Relaxed crystal structures

Hf6NiSi2 (P-62m), relaxed in r2SCAN:
{"group": "P-62m", "cell": {"a": 7.445, "c": 3.473}, "sites": [["Hf", "3f", 0.253, 0, 0], ["Hf", "3g", 0.5915, 0, 0.5], ["Ni", "1b", 0, 0, 0.5], ["Si", "2c", "1/3", "2/3", 0]]}

HfMoSi (F-43m), relaxed in r2SCAN:
{"group": "F-43m", "cell": {"a": 6.129}, "sites": [["Hf", "4b", 0.5, 0.5, 0.5], ["Mo", "4c", 0.25, 0.25, 0.25], ["Si", "4a", 0, 0, 0]]}

HfMoSi (F-43m), relaxed in PBE:
{"group": "F-43m", "cell": {"a": 6.16}, "sites": [["Hf", "4b", 0.5, 0.5, 0.5], ["Mo", "4c", 0.25, 0.25, 0.25], ["Si", "4a", 0, 0, 0]]}

Hf2NiBeSi2 (P-6m2), relaxed in r2SCAN:
{"group": "P-6m2", "cell": {"a": 3.776, "c": 7.148}, "sites": [["Hf", "2g", 0, 0, 0.2517], ["Be", "1c", "1/3", "2/3", 0], ["Si", "1e", "2/3", "1/3", 0], ["Ni", "1f", "2/3", "1/3", 0.5], ["Si", "1d", "1/3", "2/3", 0.5]]}

HfMoSi (F-43m), relaxed in PBE:
{"group": "F-43m", "cell": {"a": 6.066}, "sites": [["Hf", "4b", 0.5, 0.5, 0.5], ["Si", "4c", 0.25, 0.25, 0.25], ["Mo", "4a", 0, 0, 0]]}

HfWSi (F-43m), relaxed in r2SCAN:
{"group": "F-43m", "cell": {"a": 6.173}, "sites": [["Hf", "4b", 0.5, 0.5, 0.5], ["W", "4c", 0.25, 0.25, 0.25], ["Si", "4a", 0, 0, 0]]}
